Relaxed structures: PtSSe on HfSSe

In the stack, the two sheets are strained by up to about 3% to share a cell.

The stack (Hf7Pt7S14Se14), relaxed in r2SCAN+rVV10:
42
Lattice="9.6516 0 0 4.8258 8.3586 0 0 0 23.0211" pbc="T T F"
S 4.136 0.794 6.982
S 10.342 1.991 6.982
S 6.895 3.186 6.982
S 3.445 4.38 6.982
S 9.652 5.572 6.983
S 6.205 6.766 6.982
S 12.409 7.96 6.982
Hf 0 0 8.388
Hf 6.205 1.194 8.386
Hf 2.757 2.388 8.386
Hf 8.962 3.582 8.385
Hf 5.516 4.777 8.387
Hf 11.72 5.97 8.385
Hf 8.273 7.165 8.386
Se 2.069 0.396 10.013
Se 8.274 1.596 10.009
Se 4.823 2.785 9.998
Se 11.029 3.979 10.015
Se 7.582 5.176 10.013
Se 4.136 6.369 10.015
Se 10.345 7.562 10.009
Se 7.891 0.563 13.468
Se 1.687 1.766 13.465
Se 5.139 2.957 13.477
Se 8.586 4.149 13.466
Se 12.029 5.345 13.464
Se 5.828 6.539 13.463
Se 9.268 7.732 13.469
Pt 0.31 0.17 14.792
Pt 3.756 1.363 14.796
Pt 7.205 2.558 14.796
Pt 10.651 3.752 14.796
Pt 4.446 4.948 14.794
Pt 7.893 6.14 14.794
Pt 11.34 7.334 14.796
S 5.825 0.966 16
S 9.273 2.16 16
S 3.068 3.355 16
S 6.514 4.547 16
S 9.962 5.742 16.001
S 13.408 6.936 15.999
S 7.204 8.13 15.999
